Relaxed structures: P6/mmm NdGa2(10-11) on Cm ScAl3N4(010) [wurtzite (11-20)]

5 cells of NdGa2(10-11) on 2 of ScAl3N4(010), with [10-1-2] along [001]; the film is strained by −0.9% and −4.4% in the plane and +2.2% along its normal. The learned potential PET-MAD placed the film on the substrate, for up to three pairs of terminations. DFT then relaxed up to 6 Å on each side of the interface, with the rest of the substrate held and the rest of the film rigid, and the same atoms of each slab alone.

The interface (72 Al, 50 Ga, 96 N, 25 Nd and 24 Sc atoms), relaxed in r2SCAN+rVV10:
267
Lattice="-11.1839 0 0 -5.5923 -10.1111 0 0 0 46.08" pbc="T T F"
Sc -8.468 -5.122 6.807
Sc -2.876 -5.122 6.807
N -6.631 -0.705 6.888
N -1.039 -0.705 6.888
N -12.135 -5.64 7.09
N -6.543 -5.64 7.09
N -13.919 -8.177 7.173
N -8.327 -8.177 7.173
N -8.405 -3.184 7.168
N -2.813 -3.184 7.168
Al -13.763 -9.981 7.257
Al -8.171 -9.981 7.257
Al -12.369 -2.451 7.291
Al -6.777 -2.451 7.291
Al -12.293 -7.402 7.384
Al -6.701 -7.402 7.384
N -9.457 -5.697 8.501
N -3.865 -5.697 8.501
Sc -11.158 -0.051 8.483
Sc -5.566 -0.051 8.483
Al -14.947 -7.564 8.628
Al -9.355 -7.564 8.628
Al -11.202 -5.015 8.58
Al -5.61 -5.015 8.58
N -11.183 -3.051 8.635
N -5.591 -3.051 8.635
Al -9.316 -2.51 8.623
Al -3.724 -2.51 8.623
N -9.179 -0.597 8.621
N -3.587 -0.597 8.621
N -11.178 -8.078 8.678
N -5.586 -8.078 8.678
Al -13.936 -10.076 10.227
Al -8.344 -10.076 10.227
N -13.956 -8.103 10.232
N -8.364 -8.103 10.232
N -12.001 -5.588 10.224
N -6.409 -5.588 10.224
Sc -8.412 -5.071 10.159
Sc -2.82 -5.071 10.159
N -8.4 -2.994 10.247
N -2.808 -2.994 10.247
N -6.603 -0.631 10.159
N -1.012 -0.631 10.159
Al -12.09 -7.496 10.269
Al -6.498 -7.496 10.269
Al -12.14 -2.508 10.253
Al -6.548 -2.508 10.253
N -11.182 -8.033 11.813
N -5.59 -8.033 11.813
Al -14.914 -7.567 11.813
Al -9.322 -7.567 11.813
N -9.426 -5.697 11.813
N -3.834 -5.697 11.813
Al -11.147 -5.003 11.813
Al -5.555 -5.003 11.813
N -11.145 -3.044 11.813
N -5.553 -3.044 11.813
Al -9.278 -2.43 11.813
Al -3.686 -2.43 11.813
N -9.187 -0.528 11.813
N -3.595 -0.528 11.813
Sc -11.183 -0.002 11.813
Sc -5.591 -0.002 11.813
Al -13.943 -10.059 13.414
Al -8.351 -10.059 13.414
N -13.941 -8.099 13.414
N -8.349 -8.099 13.414
Al -12.074 -7.486 13.414
Al -6.482 -7.486 13.414
N -11.983 -5.584 13.414
N -6.391 -5.584 13.414
Sc -13.979 -5.057 13.414
Sc -8.387 -5.057 13.414
N -8.386 -2.977 13.414
N -2.794 -2.977 13.414
Al -12.117 -2.511 13.414
Al -6.525 -2.511 13.414
N -6.63 -0.641 13.414
N -1.038 -0.641 13.414
N -11.182 -8.033 15.015
N -5.59 -8.033 15.015
Al -14.914 -7.567 15.015
Al -9.322 -7.567 15.015
N -9.426 -5.697 15.015
N -3.834 -5.697 15.015
Al -11.147 -5.003 15.015
Al -5.555 -5.003 15.015
N -11.145 -3.044 15.015
N -5.553 -3.044 15.015
Al -9.278 -2.43 15.015
Al -3.686 -2.43 15.015
N -9.187 -0.528 15.015
N -3.595 -0.528 15.015
Sc -11.183 -0.002 15.015
Sc -5.591 -0.002 15.015
Al -13.943 -10.059 16.615
Al -8.351 -10.059 16.615
N -13.941 -8.099 16.615
N -8.349 -8.099 16.615
Al -12.074 -7.486 16.615
Al -6.482 -7.486 16.615
N -11.983 -5.584 16.615
N -6.391 -5.584 16.615
Sc -13.979 -5.057 16.615
Sc -8.387 -5.057 16.615
N -8.386 -2.977 16.615
N -2.794 -2.977 16.615
Al -12.117 -2.511 16.615
Al -6.525 -2.511 16.615
N -6.63 -0.641 16.615
N -1.038 -0.641 16.615
N -11.182 -8.033 18.216
N -5.59 -8.033 18.216
Al -14.914 -7.567 18.216
Al -9.322 -7.567 18.216
N -9.426 -5.697 18.216
N -3.834 -5.697 18.216
Al -11.147 -5.003 18.216
Al -5.555 -5.003 18.216
N -11.145 -3.044 18.216
N -5.553 -3.044 18.216
Al -9.278 -2.43 18.216
Al -3.686 -2.43 18.216
N -9.187 -0.528 18.216
N -3.595 -0.528 18.216
Sc -11.183 -0.002 18.216
Sc -5.591 -0.002 18.216
Al -13.949 -10.055 19.819
Al -8.349 -10.067 19.822
N -13.945 -8.09 19.809
N -8.361 -8.093 19.799
Al -12.08 -7.503 19.807
Al -6.496 -7.484 19.776
N -11.981 -5.6 19.825
N -6.408 -5.575 19.819
N -8.386 -2.993 19.799
N -2.785 -3.011 19.778
Al -12.118 -2.513 19.803
Al -6.535 -2.506 19.797
N -6.624 -0.629 19.842
N -1.02 -0.634 19.848
Sc -13.986 -5.088 19.856
Sc -8.406 -5.07 19.86
N -5.603 -8.047 21.327
Al -3.689 -2.478 21.348
N -11.191 -8.065 21.396
Al -14.941 -7.571 21.382
Al -9.348 -7.567 21.374
Al -11.148 -5.033 21.425
Al -5.574 -5.001 21.43
N -11.142 -3.08 21.381
N -5.567 -3.039 21.391
Al -9.293 -2.431 21.37
N -3.612 -0.576 21.398
N -9.207 -0.525 21.407
N -9.403 -5.688 21.533
N -3.845 -5.699 21.492
Sc -5.601 -0.032 21.481
Sc -0.025 -0.016 21.504
N -8.386 -8.155 22.907
Al -6.537 -7.517 22.866
N -2.782 -3.153 22.884
N -8.374 -2.958 22.948
Al -13.989 -10.055 23.042
N -13.958 -8.098 22.981
Al -12.075 -7.567 23.009
N -11.989 -5.668 23.031
N -6.461 -5.609 23.033
Al -12.132 -2.614 22.961
Al -6.543 -2.469 22.961
Al -2.822 -0.023 23.042
N -1.115 -0.767 23.057
N -6.654 -0.608 23.136
Sc -14.013 -5.219 23.194
Sc -8.427 -5.011 23.204
N -5.64 -8.317 24.28
Al -3.737 -2.517 24.326
Al -9.316 -7.512 24.437
Al -15.066 -7.708 24.493
N -11.05 -3.156 24.491
N -5.542 -3.083 24.48
Al -9.277 -2.328 24.482
N -11.11 -8.125 24.573
Al -11.118 -5.051 24.55
Al -5.594 -4.977 24.6
N -3.702 -0.713 24.568
N -9.364 -0.478 24.568
N -3.999 -5.86 24.773
Sc -0.201 -0.267 24.768
Sc -5.598 -0.08 24.831
N -9.426 -5.689 24.93
Ga -6.991 -7.924 25.614
Ga -6.842 -2.609 26.097
Ga -12.457 -7.926 26.203
Ga -12.56 -3.492 26.184
Nd -9.237 -4.216 27.043
Nd -14.621 -10.068 27.066
Nd -3.49 -5.806 27.075
Ga -6.869 -9.725 27.26
Nd -3.507 -1.616 27.286
Nd -9.308 -7.917 27.408
Ga -11.697 -10.073 27.62
Ga -11.82 -5.835 27.607
Ga -6.252 -4.515 27.652
Ga -11.538 -1.803 27.686
Ga -6.215 -7.307 27.867
Ga -4.459 -3.888 29.348
Ga -4.383 -7.894 29.371
Ga -10.118 -5.875 29.502
Ga -10.006 -1.872 29.511
Ga -10.166 -9.956 29.615
Nd -12.509 -7.902 30.009
Nd -12.493 -3.852 29.99
Nd -6.878 -1.915 30.008
Nd -6.87 -9.914 30.155
Nd -6.887 -5.861 30.28
Ga -14.945 -9.925 30.548
Ga -9.382 -7.907 30.589
Ga -3.768 -5.877 30.585
Ga -9.381 -3.883 30.593
Ga -3.758 -1.892 30.55
Ga -13.305 -9.939 32.347
Ga -7.713 -7.917 32.347
Ga -13.305 -5.895 32.347
Ga -7.713 -3.873 32.347
Ga -2.121 -1.85 32.347
Nd -10.181 -9.939 32.897
Nd -4.589 -7.917 32.897
Nd -10.181 -5.895 32.897
Nd -4.589 -3.873 32.897
Nd -10.181 -1.85 32.897
Ga -7.053 -9.939 33.444
Ga -12.645 -7.917 33.444
Ga -7.053 -5.894 33.444
Ga -12.644 -3.872 33.444
Ga -7.052 -1.85 33.444
Ga -16.566 -9.942 35.262
Ga -10.974 -7.92 35.262
Ga -5.382 -5.897 35.262
Ga -10.974 -3.875 35.262
Ga -5.382 -1.853 35.262
Nd -13.468 -9.939 35.745
Nd -7.876 -7.917 35.745
Nd -13.468 -5.895 35.745
Nd -7.875 -3.872 35.745
Nd -2.283 -1.85 35.745
Ga -10.391 -9.941 36.47
Ga -4.799 -7.919 36.47
Ga -10.391 -5.897 36.47
Ga -4.799 -3.874 36.47
Ga -10.391 -1.852 36.47
Ga -8.542 -9.942 38.151
Ga -14.134 -7.919 38.151
Ga -8.542 -5.897 38.151
Ga -2.95 -3.875 38.151
Ga -8.541 -1.853 38.151
Nd -16.566 -9.942 38.801
Nd -10.974 -7.919 38.801
Nd -5.382 -5.897 38.801
Nd -10.974 -3.875 38.801
Nd -5.382 -1.853 38.801
Ga -13.18 -9.942 39.092
Ga -7.588 -7.92 39.092
Ga -13.18 -5.898 39.092
Ga -7.588 -3.875 39.092
Ga -1.996 -1.853 39.092

The strained slab of P6/mmm NdGa2(10-11) alone (50 Ga and 25 Nd atoms), relaxed in r2SCAN+rVV10:
75
Lattice="-11.1839 0 0 -5.5923 -10.1111 0 0 0 25.6" pbc="T T F"
Ga -7.212 -9.918 6.742
Ga -12.804 -7.896 6.742
Ga -7.212 -5.873 6.741
Ga -12.804 -3.851 6.741
Ga -7.212 -1.829 6.742
Nd -14.97 -9.922 7.125
Nd -9.378 -7.9 7.125
Nd -3.786 -5.878 7.125
Nd -9.378 -3.856 7.125
Nd -3.785 -1.833 7.125
Ga -11.796 -9.914 7.622
Ga -6.204 -7.892 7.622
Ga -11.796 -5.87 7.622
Ga -6.204 -3.848 7.622
Ga -11.796 -1.825 7.622
Ga -10.088 -9.924 9.402
Ga -4.495 -7.902 9.401
Ga -10.088 -5.88 9.402
Ga -4.496 -3.857 9.402
Ga -10.087 -1.835 9.401
Nd -6.943 -9.917 9.985
Nd -12.535 -7.895 9.985
Nd -6.943 -5.873 9.985
Nd -12.535 -3.85 9.985
Nd -6.943 -1.828 9.985
Ga -15.023 -9.927 10.51
Ga -9.431 -7.904 10.509
Ga -3.839 -5.882 10.51
Ga -9.431 -3.86 10.51
Ga -3.839 -1.838 10.51
Ga -13.336 -9.924 12.248
Ga -7.744 -7.902 12.248
Ga -13.336 -5.88 12.248
Ga -7.744 -3.858 12.248
Ga -2.151 -1.835 12.248
Nd -10.212 -9.925 12.799
Nd -4.62 -7.902 12.799
Nd -10.212 -5.88 12.799
Nd -4.62 -3.858 12.799
Nd -10.212 -1.836 12.799
Ga -7.083 -9.924 13.345
Ga -12.675 -7.902 13.345
Ga -7.083 -5.88 13.345
Ga -12.675 -3.857 13.345
Ga -7.083 -1.835 13.345
Ga -16.596 -9.927 15.163
Ga -11.005 -7.905 15.163
Ga -5.412 -5.882 15.163
Ga -11.004 -3.86 15.163
Ga -5.412 -1.838 15.163
Nd -13.498 -9.924 15.647
Nd -7.906 -7.902 15.647
Nd -13.498 -5.88 15.647
Nd -7.906 -3.858 15.647
Nd -2.314 -1.835 15.647
Ga -10.422 -9.926 16.372
Ga -4.83 -7.904 16.372
Ga -10.421 -5.882 16.372
Ga -4.829 -3.86 16.372
Ga -10.421 -1.837 16.372
Ga -8.572 -9.927 18.053
Ga -14.164 -7.905 18.053
Ga -8.572 -5.882 18.053
Ga -2.98 -3.86 18.053
Ga -8.572 -1.838 18.053
Nd -16.596 -9.927 18.703
Nd -11.004 -7.905 18.703
Nd -5.412 -5.882 18.703
Nd -11.004 -3.86 18.703
Nd -5.412 -1.838 18.703
Ga -13.211 -9.927 18.994
Ga -7.619 -7.905 18.994
Ga -13.211 -5.883 18.994
Ga -7.619 -3.861 18.994
Ga -2.027 -1.838 18.994
